Relaxed structures from a DFT study of these cases:
- the reaction Zn(CF3COO)* + F* + CF3COOH(g) → Zn(CF3COO)2* + HF(g) at a top Zn atom (originally bonded to 4 F and 1 O) on fluorinated wurtzite ZnO(10-10), with 11.9 F per nm²
- the reaction Zn(CF3COO)2* → Zn vacancy + Zn(CF3COO)2(g) at a top Zn atom (originally bonded to 4 F and 1 O) on fluorinated wurtzite ZnO(10-10), with 11.9 F per nm²
- the reaction Zn* + 2 F* → Zn vacancy + ZnF2(g) at a top Zn atom (originally bonded to 4 F and 1 O) on fluorinated wurtzite ZnO(10-10), with 11.9 F per nm²
- the reaction Zn* + 2 F* + 2 CF3COOH(g) → Zn vacancy + Zn(CF3COO)2(g) + 2 HF(g) at a top Zn atom (originally bonded to 4 F and 1 O) on fluorinated wurtzite ZnO(10-10), with 11.9 F per nm²
- a top Zn atom (originally bonded to 4 F and 1 O) carrying 1 CF3COO (the surface has 1 F fewer) on fluorinated wurtzite ZnO(10-10), with 11.9 F per nm²
- a top Zn atom (originally bonded to 4 F and 1 O) carrying 2 CF3COO (the surface has 2 F fewer) on fluorinated wurtzite ZnO(10-10), with 11.9 F per nm²

They can include metastable forms and reference structures, such as a clean host or a free molecule. Learned potentials proposed many of the starting structures, and made any amorphous part.

A slab (C4F36O52Zn64), relaxed in r2SCAN+rVV10 with the first 72 atoms held:
156
Lattice="12.232 0 0 -5.4269 10.9622 0 0 0 32.5" pbc="T T F"
F 7.604 2.604 6
F 3.189 5.344 6
F -1.225 8.085 6
F 6.592 10.825 6
F 5.708 0.108 6.566
F 1.293 2.848 6.566
F 9.11 5.589 6.566
F 4.696 8.329 6.566
Zn 0.763 1.065 7.164
Zn 8.58 3.806 7.164
Zn 4.166 6.546 7.164
Zn -0.249 9.287 7.164
Zn 6.806 1.475 7.353
Zn 2.391 4.216 7.353
Zn -2.023 6.957 7.353
Zn 5.794 9.697 7.353
O 2.419 0.333 7.753
O 10.237 3.073 7.753
O 5.822 5.814 7.753
O 1.407 8.554 7.753
F 8.484 0.379 7.923
F 4.069 3.119 7.923
F -0.345 5.86 7.923
F 7.472 8.6 7.923
O 11.643 0.29 8.563
Zn 10.093 1.431 8.645
O 7.228 3.031 8.563
Zn 5.678 4.171 8.645
O 2.813 5.771 8.563
Zn 1.264 6.912 8.645
O -1.601 8.512 8.563
Zn -3.151 9.652 8.645
Zn 3.641 1.34 8.679
Zn -0.774 4.081 8.679
Zn 7.043 6.822 8.679
Zn 2.629 9.562 8.679
F 5.519 0.695 8.988
F 1.105 3.436 8.988
F 8.922 6.176 8.988
F 4.507 8.917 8.988
Zn 12.2 0.006 10.413
Zn 7.785 2.747 10.413
Zn 3.371 5.487 10.413
Zn -1.044 8.228 10.413
O 9.46 1.704 10.505
O 5.045 4.444 10.505
O 0.63 7.185 10.505
O -3.784 9.925 10.505
O 3.331 1.725 10.573
O -1.083 4.466 10.573
O 6.734 7.206 10.573
O 2.319 9.947 10.573
Zn 6.114 0.017 10.766
Zn 1.699 2.757 10.766
Zn -2.716 5.498 10.766
Zn 5.102 8.238 10.766
Zn 9.171 0.023 11.44
Zn 10.832 2.724 11.447
Zn 4.756 2.763 11.44
Zn 0.342 5.504 11.44
Zn 6.417 5.465 11.447
Zn -4.073 8.244 11.44
Zn 2.002 8.205 11.447
Zn -2.412 10.946 11.447
O 0.27 1.677 11.48
O 6.446 1.766 11.519
O 8.087 4.417 11.48
O 2.031 4.507 11.519
O -2.384 7.247 11.519
O 3.673 7.158 11.48
O -0.742 9.898 11.48
O 5.433 9.988 11.519
O 2.492 0.321 13.32
O 8.623 0.281 13.313
Zn 0.847 1.41 13.349
O 4.219 3.129 13.302
O 10.289 3.051 13.305
Zn 8.606 4.055 13.338
O -0.21 5.82 13.347
O 5.884 5.793 13.335
O 1.52 8.546 13.332
O 7.647 8.599 13.323
Zn -0.195 9.526 13.343
Zn 6.996 1.372 13.369
Zn 2.561 4.16 13.392
Zn -1.87 6.888 13.377
Zn 4.227 6.866 13.36
Zn 5.964 9.648 13.38
Zn 3.957 1.362 14.043
Zn 7.328 6.846 14.054
O 5.562 0.302 14.201
O 7.188 3.1 14.242
Zn -0.574 4.1 14.185
O 8.968 5.791 14.243
Zn 1.234 6.821 14.186
O 11.716 0.386 14.255
Zn 9.998 1.327 14.267
O 1.12 3.15 14.268
O 4.606 8.547 14.302
O -1.584 8.551 14.332
Zn 2.898 9.59 14.342
Zn 5.531 4.136 14.403
O 2.889 5.831 14.375
Zn -3.255 9.634 14.384
F 3.251 1.935 15.795
O 9.24 1.7 15.989
F -1.38 4.31 16.039
F 6.918 7.263 15.962
F 0.632 7.354 15.996
Zn 0.108 0.211 16.139
Zn 7.696 2.825 16.103
Zn 9.131 5.431 16.14
Zn 0.511 10.809 16.081
Zn 1.44 2.861 16.201
Zn 3.586 5.6 16.22
Zn -1.111 8.308 16.221
Zn 5.123 8.308 16.197
O 2.255 9.934 16.166
O -3.81 9.987 16.224
O 5.066 4.355 16.283
F 5.14 10.281 16.519
F 6.14 1.711 16.747
F -2.655 7.221 16.872
O 0.103 1.879 16.997
F 2.36 4.294 17.059
O 3.755 7.298 17.079
O -0.768 9.905 17.096
Zn 8.869 0.201 17.242
Zn 10.583 2.503 17.203
O 8.093 4.326 17.189
Zn 2.113 8.378 17.342
Zn 4.358 2.769 17.37
Zn 7.94 8.469 17.432
Zn -2.424 10.656 17.651
Zn 6.378 4.722 17.845
F 6.109 8.51 18.011
F 3.194 1.486 18.252
F 9.652 1.468 18.546
F -0.169 4.914 18.522
O 1.189 7.249 18.636
O 2.973 9.821 18.728
F 5.386 3.4 18.844
F -3.259 9.319 18.793
F 5.989 6.135 19.038
Zn 4.438 7.22 18.966
C 1.703 6.239 19.188
O 2.89 6.02 19.483
C 0.676 5.136 19.561
F 1.256 3.986 19.863
C 3.473 9.655 19.884
O 4.134 8.673 20.252
F 7.781 0.699 20.516
F -0.063 5.538 20.6
C 3.208 10.744 20.956
F 9.778 0.372 21.302
F 2.683 10.16 22.04

A slab (C4F36O52Zn64), relaxed in r2SCAN+rVV10 with the first 72 atoms held:
156
Lattice="12.232 0 0 -5.4269 10.9622 0 0 0 32.5" pbc="T T F"
F 7.604 2.604 6
F 3.189 5.344 6
F -1.225 8.085 6
F 6.592 10.825 6
F 5.708 0.108 6.566
F 1.293 2.848 6.566
F 9.11 5.589 6.566
F 4.696 8.329 6.566
Zn 0.763 1.065 7.164
Zn 8.58 3.806 7.164
Zn 4.166 6.546 7.164
Zn -0.249 9.287 7.164
Zn 6.806 1.475 7.353
Zn 2.391 4.216 7.353
Zn -2.023 6.957 7.353
Zn 5.794 9.697 7.353
O 2.419 0.333 7.753
O 10.237 3.073 7.753
O 5.822 5.814 7.753
O 1.407 8.554 7.753
F 8.484 0.379 7.923
F 4.069 3.119 7.923
F -0.345 5.86 7.923
F 7.472 8.6 7.923
O 11.643 0.29 8.563
Zn 10.093 1.431 8.645
O 7.228 3.031 8.563
Zn 5.678 4.171 8.645
O 2.813 5.771 8.563
Zn 1.264 6.912 8.645
O -1.601 8.512 8.563
Zn -3.151 9.652 8.645
Zn 3.641 1.34 8.679
Zn -0.774 4.081 8.679
Zn 7.043 6.822 8.679
Zn 2.629 9.562 8.679
F 5.519 0.695 8.988
F 1.105 3.436 8.988
F 8.922 6.176 8.988
F 4.507 8.917 8.988
Zn 12.2 0.006 10.413
Zn 7.785 2.747 10.413
Zn 3.371 5.487 10.413
Zn -1.044 8.228 10.413
O 9.46 1.704 10.505
O 5.045 4.444 10.505
O 0.63 7.185 10.505
O -3.784 9.925 10.505
O 3.331 1.725 10.573
O -1.083 4.466 10.573
O 6.734 7.206 10.573
O 2.319 9.947 10.573
Zn 6.114 0.017 10.766
Zn 1.699 2.757 10.766
Zn -2.716 5.498 10.766
Zn 5.102 8.238 10.766
Zn 9.171 0.023 11.44
Zn 10.832 2.724 11.447
Zn 4.756 2.763 11.44
Zn 0.342 5.504 11.44
Zn 6.417 5.465 11.447
Zn -4.073 8.244 11.44
Zn 2.002 8.205 11.447
Zn -2.412 10.946 11.447
O 0.27 1.677 11.48
O 6.446 1.766 11.519
O 8.087 4.417 11.48
O 2.031 4.507 11.519
O -2.384 7.247 11.519
O 3.673 7.158 11.48
O -0.742 9.898 11.48
O 5.433 9.988 11.519
O 2.478 0.285 13.33
O 8.648 0.293 13.31
Zn 0.839 1.378 13.342
Zn 7.026 1.376 13.349
O 10.288 3.037 13.311
O 4.213 3.121 13.308
Zn 8.622 4.083 13.349
O -0.223 5.826 13.337
O 5.89 5.804 13.325
O 1.515 8.567 13.317
O 7.638 8.578 13.348
Zn -0.192 9.553 13.343
Zn 2.561 4.155 13.375
Zn -1.887 6.907 13.391
Zn 4.237 6.879 13.356
Zn 5.947 9.624 13.4
Zn 3.936 1.345 14.018
Zn 7.321 6.84 14.129
O 5.57 0.344 14.181
O 1.12 3.14 14.243
O 7.21 3.092 14.232
Zn -0.574 4.102 14.154
Zn 1.218 6.843 14.155
O 11.742 0.358 14.288
Zn 10.025 1.311 14.292
Zn 5.568 4.133 14.342
O 2.87 5.834 14.335
O 8.976 5.801 14.286
O 4.57 8.539 14.333
O -1.567 8.575 14.323
Zn 2.888 9.607 14.333
Zn -3.264 9.602 14.435
F 3.212 1.85 15.799
O 9.279 1.663 16.025
F -1.292 4.253 16.047
F 6.626 7.17 15.984
F 0.664 7.351 15.968
Zn 1.403 2.836 16.147
Zn 7.755 2.81 16.085
O 2.244 10.009 16.126
Zn 0.548 10.933 16.065
Zn 0.143 0.118 16.18
O 5.102 4.445 16.224
Zn 9.282 5.445 16.208
Zn 3.535 5.625 16.153
Zn -1.017 8.396 16.209
Zn 4.98 8.303 16.289
O -3.793 9.878 16.313
F 5.142 10.248 16.477
F 6.124 1.837 16.824
F -2.434 7.213 16.829
O 0.164 1.807 17.03
F 2.461 4.187 17.034
O -0.745 10.024 17.045
O 8.083 4.345 17.084
O 3.604 7.258 17.136
Zn 10.64 2.43 17.234
Zn 4.378 2.938 17.18
Zn 8.905 0.18 17.327
Zn 2.067 8.531 17.39
Zn 6.534 5.31 17.537
Zn -4.142 8.424 17.667
Zn -2.359 10.789 17.656
F 3.559 1.635 18.282
O 6.07 8.759 18.252
F 7.646 6.712 18.374
F 9.63 1.528 18.595
F -0.407 4.921 18.587
O 0.815 7.615 18.58
F 3.122 9.724 18.6
F 5.051 5.209 18.79
F -3.14 9.541 18.891
Zn 3.938 6.788 19.028
C 1.083 6.605 19.265
F 12.148 0.032 19.493
C 5.692 8.849 19.45
C -0.148 5.742 19.647
O 2.195 6.167 19.633
F -1.229 6.483 19.85
O 4.926 8.073 20.056
C 6.226 10.038 20.289
F 0.073 4.983 20.707
F 5.252 10.565 21.024
F 7.196 9.611 21.103
